Relaxed structures: P63mc MoN(10-10) on Pm-3m Ti3AlC(100)

1 cell of MoN(10-10) on 2 of Ti3AlC(100), with [1-210] along [011]; the film is strained by +4.4% and +2.7% in the plane and −2.5% along its normal. The learned potential PET-MAD placed the film on the substrate, for up to three pairs of terminations. DFT then relaxed up to 6 Å on each side of the interface, with the rest of the substrate held and the rest of the film rigid, and the same atoms of each slab alone.

The interface (6 Al, 6 C, 24 Mo, 24 N and 18 Ti atoms), relaxed in r2SCAN+rVV10:
78
Lattice="4.163 4.163 0 -4.163 4.163 0 0 0 38.4" pbc="T T F"
Ti -2.082 2.083 6.577
Ti 2.081 2.083 6.577
Al -4.16 4.165 6.66
Al 0.003 4.165 6.66
C -2.081 2.081 8.591
Ti 0 2.081 8.6
Ti -2.078 4.162 8.602
Ti 2.085 4.162 8.602
C -2.081 6.244 8.591
Ti 0 6.244 8.6
Al 0.001 0.003 10.674
Ti -2.079 2.082 10.667
Al 0.001 4.166 10.674
Ti -2.079 6.245 10.667
Ti 0.004 2.156 12.72
Ti -2.151 4.169 12.74
Ti 2.154 4.168 12.72
Ti 0.004 6.176 12.74
C -2.079 2.089 12.755
C -2.075 6.249 12.755
Al -0.005 0.011 14.784
Ti -2.059 2.087 14.842
Ti 2.083 2.108 14.842
Al 0.007 4.161 14.785
C -2.046 2.079 16.906
C 2.073 2.122 16.906
Ti -2.271 4.181 16.921
Ti 0.013 6.064 16.92
Ti 0.018 2.32 17
Ti 2.314 4.186 16.996
N -2.196 4.19 18.773
N 0.022 6.135 18.771
Mo -2.016 2.089 19.034
Mo 2.084 2.151 19.034
Mo -0.106 4.11 19.336
Mo -0.062 8.219 19.335
N 0.016 2.008 19.982
N 2.004 4.184 19.989
N -1.176 5.252 20.946
N 1.082 7.152 20.945
Mo 0.887 0.897 21.646
Mo -1 3.166 21.64
Mo 3.167 3.168 21.651
Mo 0.888 5.051 21.657
N 1.072 2.989 22.422
N 2.991 5.248 22.423
N -2.118 4.114 23.284
N -0.051 6.213 23.299
Mo -0.072 4.12 23.962
Mo -0.018 8.297 23.96
Mo 2.003 2.032 24.181
Mo 2.056 6.208 24.181
N 2.043 4.113 24.849
N -0.046 2.045 24.863
N -1.011 5.084 25.704
N 0.927 7.33 25.709
Mo -1.177 2.979 26.496
Mo -3.049 5.262 26.5
Mo 1.113 5.258 26.483
Mo -1.174 7.143 26.487
N 0.931 3.159 27.285
N 3.158 5.088 27.287
N -2.148 4.142 28.15
N -0.013 6.17 28.145
Mo -2.07 6.234 28.886
Mo 2.077 6.241 28.888
Mo -0.111 4.117 28.976
Mo -0.039 8.2 28.976
N -0.013 2.007 29.654
N 2.017 4.14 29.654
N -1.113 5.182 30.775
N 1.022 7.206 30.773
Mo 0.837 1.019 31.197
Mo -0.938 3.041 31.185
Mo 3.05 3.218 31.19
Mo 1.023 4.989 31.196
N 1.045 3.017 31.912
N 3.025 5.202 31.913

The strained slab of P63mc MoN(10-10) alone (24 Mo and 24 N atoms), relaxed in r2SCAN+rVV10:
48
Lattice="4.163 4.163 0 -4.163 4.163 0 0 0 26.88" pbc="T T F"
N -2.168 4.15 6.818
N -0.026 6.172 6.818
Mo -2.133 2.229 7.518
Mo -1.944 6.212 7.519
Mo -0.151 4.142 7.562
Mo -0.036 8.188 7.559
N -0.009 2.009 7.917
N 1.993 4.169 7.927
N -1.161 5.171 9.081
N 0.992 7.177 9.081
Mo 0.907 0.961 9.787
Mo -1.091 3.075 9.776
Mo 3.066 3.087 9.783
Mo 0.948 5.085 9.793
N 1.028 2.992 10.582
N 2.985 5.212 10.584
N -2.12 4.114 11.416
N -0.059 6.22 11.433
Mo -0.064 4.138 12.127
Mo 4.153 4.152 12.125
Mo 2.011 2.05 12.345
Mo 2.064 6.226 12.346
N -0.038 2.063 13.028
N 2.051 4.131 13.014
N -1.003 5.102 13.868
N 0.935 7.348 13.873
Mo 1.121 5.277 14.648
Mo -1.169 2.998 14.661
Mo 2.997 2.998 14.652
Mo -3.042 5.28 14.665
N 0.938 3.177 15.449
N 3.166 5.106 15.451
N -2.14 4.16 16.314
N -0.005 6.188 16.31
Mo -2.078 2.097 17.052
Mo -0.103 4.135 17.14
Mo -2.062 6.253 17.05
Mo -0.032 8.218 17.141
N -0.006 2.025 17.818
N 2.025 4.158 17.819
N -1.105 5.2 18.939
N 1.03 7.224 18.938
Mo -0.93 3.06 19.35
Mo 0.844 1.037 19.361
Mo 3.057 3.236 19.354
Mo 1.031 5.007 19.36
N 1.053 3.035 20.077
N 3.032 5.22 20.077

The interface (6 Al, 6 C, 24 Mo, 24 N and 18 Ti atoms), relaxed in r2SCAN+rVV10:
78
Lattice="4.163 4.163 0 -4.163 4.163 0 0 0 38.4" pbc="T T F"
Ti -2.082 2.083 6.582
Ti 2.081 2.083 6.582
Al -4.16 4.165 6.664
Al 0.003 4.165 6.664
C -2.081 2.081 8.595
Ti 0 2.081 8.604
Ti -2.078 4.162 8.606
Ti 2.085 4.162 8.606
C -2.081 6.244 8.595
Ti 0 6.244 8.604
Al 0.001 0.003 10.678
Ti -2.079 2.082 10.671
Al 0.001 4.166 10.678
Ti -2.079 6.245 10.671
Ti -0.001 2.161 12.745
Ti -2.159 4.163 12.724
Ti 2.161 4.163 12.745
Ti -0.001 6.167 12.724
C -2.08 2.079 12.759
C 2.078 2.084 12.759
Al -4.154 4.164 14.786
Al -0.001 4.175 14.786
Ti -2.071 6.208 14.846
Ti 2.042 6.256 14.845
Ti -0.019 2.289 16.928
Ti 2.288 4.147 16.93
C -2.073 6.209 16.914
C 2.042 6.256 16.913
Ti -2.358 4.154 17.067
Ti -0.013 5.973 17.068
N -0.028 2.237 18.773
N 2.229 4.139 18.775
Mo -2.112 6.21 19.091
Mo 2.044 6.218 19.096
Mo 0.097 0.102 19.294
Mo 0.096 4.263 19.301
N -1.969 4.152 19.97
N -0.021 6.369 19.967
N -1.081 1.19 20.929
N 1.177 3.094 20.93
Mo 1.01 1.04 21.567
Mo 1.028 5.193 21.56
Mo -0.912 3.26 21.696
Mo 3.246 3.268 21.7
N -3.021 3.134 22.415
N -1.038 5.316 22.408
N 0.137 2.075 23.285
N 2.061 4.318 23.284
Mo 2.26 2.26 24.046
Mo -0.028 4.144 24.05
Mo -1.903 2.264 24.063
Mo 4.133 4.144 24.059
N -2.09 4.332 24.837
N 0.134 6.249 24.847
N -0.979 1.119 25.699
N 1.106 3.206 25.686
Mo -0.953 3.217 26.364
Mo 3.156 3.203 26.366
Mo 1.121 1.128 26.585
Mo 1.068 5.278 26.585
N -3.059 3.202 27.271
N -0.984 5.288 27.282
N -0.006 2.231 28.134
N 2.203 4.177 28.133
Mo 0.117 0.178 28.899
Mo 2.045 2.111 28.907
Mo 0.156 4.299 28.908
Mo 2.086 6.229 28.901
N -1.968 4.186 29.643
N 0.003 6.382 29.64
N -0.984 1.12 30.792
N 1.098 3.205 30.79
Mo -3.012 5.231 31.129
Mo 1.048 5.34 31.131
Mo -1.114 3.327 31.236
Mo -0.856 7.237 31.234
N -3.065 3.204 31.908
N -0.982 5.279 31.909

The strained slab of P63mc MoN(10-10) alone (24 Mo and 24 N atoms), relaxed in r2SCAN+rVV10:
48
Lattice="4.163 4.163 0 -4.163 4.163 0 0 0 26.88" pbc="T T F"
N 0.033 2.183 6.806
N 2.161 4.219 6.806
Mo 0.059 0.238 7.529
Mo 1.983 2.155 7.536
Mo 0.212 4.244 7.534
Mo 2.13 6.167 7.533
N -1.985 4.201 7.917
N 0.016 6.364 7.918
N -0.986 1.117 9.065
N 1.094 3.2 9.067
Mo 1.088 1.117 9.751
Mo -1.019 3.231 9.794
Mo 1.1 5.279 9.75
Mo -0.949 7.333 9.795
N -3.067 3.198 10.577
N -0.985 5.282 10.57
N 0.134 2.08 11.427
N 2.056 4.327 11.428
Mo -1.917 2.261 12.233
Mo 2.246 2.257 12.216
Mo -0.042 4.142 12.22
Mo 4.119 4.141 12.229
N -2.104 4.329 13.007
N 0.12 6.246 13.016
N -0.992 1.117 13.869
N 1.092 3.204 13.856
Mo -0.967 3.214 14.534
Mo 3.142 3.2 14.536
Mo 1.107 1.125 14.755
Mo 1.054 5.275 14.755
N -3.073 3.199 15.441
N -0.998 5.285 15.451
N -0.02 2.228 16.304
N 2.189 4.174 16.303
Mo 0.103 0.175 17.069
Mo 2.031 2.108 17.077
Mo 0.142 4.296 17.078
Mo 2.072 6.226 17.071
N -1.982 4.183 17.813
N -0.011 6.38 17.81
N -0.998 1.117 18.962
N 1.084 3.203 18.96
Mo -3.026 5.228 19.299
Mo 1.034 5.337 19.301
Mo -1.128 3.324 19.406
Mo -0.87 7.234 19.404
N -3.079 3.201 20.077
N -0.996 5.276 20.078

The interface (6 Al, 6 C, 24 Mo, 24 N and 18 Ti atoms), relaxed in r2SCAN+rVV10:
78
Lattice="4.163 4.163 0 -4.163 4.163 0 0 0 38.4" pbc="T T F"
C -2.082 6.243 6.526
C 2.081 6.243 6.526
Ti -0.001 2.081 6.814
Ti -2.083 4.161 6.813
Ti 2.08 4.161 6.813
Ti 0 6.244 6.814
Al -0.001 0.001 8.713
Ti 2.08 2.081 8.743
Al -0.001 4.164 8.713
Ti 2.08 6.244 8.743
Ti -0.004 2.078 10.809
C 2.078 2.08 10.798
Ti -2.08 4.162 10.81
Ti 2.083 4.162 10.81
Ti -0.004 6.241 10.809
C 2.078 6.243 10.798
Ti -2.082 6.24 12.849
Al -0.002 4.161 12.868
Ti 2.09 6.233 12.907
Al 0.001 8.321 12.872
Ti -0.009 2.072 14.948
C 2.073 2.085 14.886
Ti -2.062 4.164 14.95
Ti 2.093 4.17 14.945
Ti -0.004 6.216 14.944
C 2.065 6.258 15.062
Al 0.089 8.226 16.887
Ti 1.986 2.182 16.953
Al -0.051 4.21 17.031
Ti 2.293 6.024 17.246
N 3.602 4.709 18.555
N 1.839 2.302 18.832
Mo -0.194 2.498 19.413
Mo 1.652 4.347 19.409
Mo -2.506 4.403 19.368
Mo -0.256 6.662 19.373
N 1.8 6.505 20.018
N -0.416 4.562 20.063
N 0.679 1.333 20.963
N 2.83 3.436 20.964
Mo 0.743 3.449 21.695
Mo -3.463 3.499 21.662
Mo -1.393 5.45 21.743
Mo 2.708 5.537 21.726
N -1.36 3.42 22.511
N 0.69 5.513 22.516
N 1.661 2.476 23.373
N 3.923 4.376 23.377
Mo -0.432 2.285 24.145
Mo -2.308 4.564 24.141
Mo 1.855 4.568 24.158
Mo -0.435 6.448 24.154
N -0.271 4.39 24.941
N 1.668 6.636 24.931
N 0.701 1.347 25.781
N 2.779 3.423 25.794
Mo -1.358 1.358 26.459
Mo -1.412 5.506 26.461
Mo 0.663 3.419 26.68
Mo 0.716 7.595 26.68
N -1.389 3.429 27.376
N 0.699 5.506 27.366
N 1.798 2.318 28.228
N 3.752 4.534 28.229
Mo -0.249 2.44 29.003
Mo -2.523 4.415 29.002
Mo 1.681 4.37 28.996
Mo -0.288 6.645 28.994
N -0.402 4.523 29.735
N 1.79 6.49 29.738
N 0.693 1.346 30.885
N 2.774 3.424 30.887
Mo 0.643 3.481 31.226
Mo 0.746 7.535 31.224
Mo -1.261 5.378 31.329
Mo 2.644 5.631 31.331
N -1.387 3.42 32.003
N 0.693 5.508 32.002
